Relaxed surfaces of HfTaB4 (P6/mmm)

Miller indices refer to the conventional cell with roughly a = 3.1 Å, c = 6.8 Å. A slab's termination, or an adsorbate's site, needn't be the most stable one. Unless it was free, the lattice is the bulk crystal's, which may come from another functional.

A (10-12) slab (20 B, 5 Hf and 5 Ta atoms), relaxed in r2SCAN:
30
Lattice="3.1128 0 0 0 8.6521 0 0 0 24.1852" pbc="T T F"
B 1.556 3.411 7.541
B 0 7.882 7.602
Hf 0 5.329 7.868
Ta 1.556 0.991 7.994
B 0 2.819 7.971
B 1.556 7.237 7.961
B 0 1.718 9.625
B 1.556 6.109 9.616
Hf 1.556 3.626 9.99
Ta 0 7.946 9.995
B 1.556 1.137 10.304
B 0 5.533 10.308
B 1.556 0.014 11.734
B 0 4.423 11.765
Hf 0 1.932 12.093
Ta 1.556 6.258 12.093
B 0 8.093 12.42
B 1.556 3.851 12.451
B 1.556 2.728 13.881
B 0 6.984 13.877
Hf 1.556 0.238 14.195
Ta 0 4.571 14.19
B 0 2.147 14.561
B 1.556 6.408 14.569
B 0 1.045 16.214
Ta 1.556 2.874 16.191
B 1.556 5.279 16.224
Hf 0 7.188 16.317
B 1.556 0.453 16.644
B 0 4.635 16.583

A (11-24) slab (36 B, 9 Hf and 9 Ta atoms), relaxed in r2SCAN:
54
Lattice="5.3916 0 0 0 9.195 0 0 0 24.2163" pbc="T T F"
B 0.838 2.677 7.568
B 4.554 2.677 7.568
Hf 0 5.003 7.582
B 0.852 7.408 7.644
B 4.54 7.408 7.644
Ta 0 0.383 7.72
B 1.811 1.575 8.501
B 3.581 1.575 8.501
B 1.808 6.261 8.53
B 3.584 6.261 8.53
Hf 2.696 3.939 8.634
Ta 2.696 8.526 8.692
B 0.9 0.557 9.814
B 4.492 0.557 9.814
B 0.9 5.22 9.817
B 4.491 5.22 9.817
Hf 0 2.89 9.866
Ta 0 7.47 9.876
Ta 2.696 6.419 10.941
B 1.803 8.676 10.934
B 3.589 8.676 10.934
Hf 2.696 1.817 10.952
B 1.804 4.15 10.963
B 3.587 4.15 10.963
Hf 0 0.764 12.108
B 0.905 3.101 12.124
B 4.487 3.101 12.124
Ta 0 5.362 12.108
B 0.905 7.623 12.092
B 4.487 7.623 12.092
B 1.803 2.048 13.283
B 3.589 2.048 13.283
Ta 2.696 4.305 13.275
B 1.804 6.574 13.253
B 3.587 6.574 13.253
Hf 2.696 8.907 13.264
Ta 0 3.254 14.341
B 0.9 0.972 14.402
B 4.492 0.972 14.402
B 0.9 5.504 14.399
B 4.491 5.504 14.399
Hf 0 7.834 14.35
Ta 2.696 2.198 15.524
Hf 2.696 6.785 15.582
B 1.808 4.463 15.686
B 3.584 4.463 15.686
B 1.811 9.149 15.715
B 3.581 9.149 15.715
Ta 0 1.146 16.496
B 0.852 3.315 16.572
B 4.54 3.315 16.572
Hf 0 5.721 16.634
B 0.838 8.047 16.648
B 4.554 8.047 16.648

A (10-13) slab (48 B, 12 Hf and 12 Ta atoms), relaxed in r2SCAN:
72
Lattice="3.1128 0 0 0 21.0898 0 0 0 25.3795" pbc="T T F"
Hf 0 0.21 7.556
B 0 2.62 7.776
B 1.556 13.143 7.886
B 1.556 1.942 8.03
B 0 12.414 8.272
Ta 1.556 4.274 8.502
B 1.556 6.719 8.515
Ta 0 14.759 8.49
B 0 17.204 8.54
B 0 6.044 8.814
B 1.556 16.554 8.87
Hf 0 8.493 9.205
Hf 1.556 19.024 9.174
B 0 11.007 9.346
B 1.556 0.472 9.386
B 1.556 10.312 9.861
B 0 20.837 9.923
Ta 0 2.199 10.126
B 0 4.638 10.241
Ta 1.556 12.717 10.168
B 1.556 15.164 10.238
B 1.556 3.932 10.788
B 0 14.467 10.793
Hf 1.556 6.423 10.96
Hf 0 16.958 10.975
B 1.556 8.933 11.073
B 0 19.452 11.104
B 0 8.228 11.652
B 1.556 18.759 11.672
Ta 1.556 0.093 11.815
Ta 0 10.64 11.833
B 1.556 2.538 11.957
B 0 13.077 11.984
B 0 1.835 12.515
B 1.556 12.376 12.537
Hf 0 4.353 12.69
Hf 1.556 14.877 12.69
B 0 6.853 12.842
B 1.556 17.394 12.864
B 1.556 6.152 13.395
B 0 16.691 13.422
Ta 1.556 8.589 13.547
Ta 0 19.136 13.565
B 0 0.471 13.708
B 1.556 11.002 13.728
B 0 10.297 14.306
B 1.556 20.867 14.276
Hf 1.556 2.272 14.404
Hf 0 12.806 14.42
B 1.556 4.763 14.587
B 0 15.297 14.591
B 0 4.066 15.142
B 1.556 14.591 15.139
Ta 0 6.513 15.212
Ta 1.556 17.031 15.253
B 0 8.917 15.518
B 1.556 19.482 15.456
B 1.556 8.222 16.034
B 0 18.757 15.994
Hf 0 0.205 16.205
Hf 1.556 10.737 16.174
B 0 2.675 16.51
B 1.556 13.185 16.565
B 1.556 2.026 16.839
Ta 1.556 4.47 16.89
B 0 12.511 16.865
Ta 0 14.955 16.878
B 1.556 6.815 17.107
B 0 17.287 17.349
B 0 6.087 17.493
B 1.556 16.609 17.604
Hf 1.556 19.019 17.824

A (0001) slab (8 B, 2 Hf and 2 Ta atoms), relaxed in r2SCAN with the first 6 atoms held:
12
Lattice="3.1128 0 0 -1.5564 2.6958 0 0 0 26.8026" pbc="T T F"
B 1.556 0.899 10.805
B 0 1.797 10.805
Hf 0 0 12.536
B 1.556 0.899 14.267
B 0 1.797 14.267
Ta 0 0 15.919
B 1.556 0.899 7.543
B 0 1.797 7.543
Ta 0 0 9.174
B 1.556 0.899 17.579
B 0 1.797 17.579
Hf 0 0 19.231
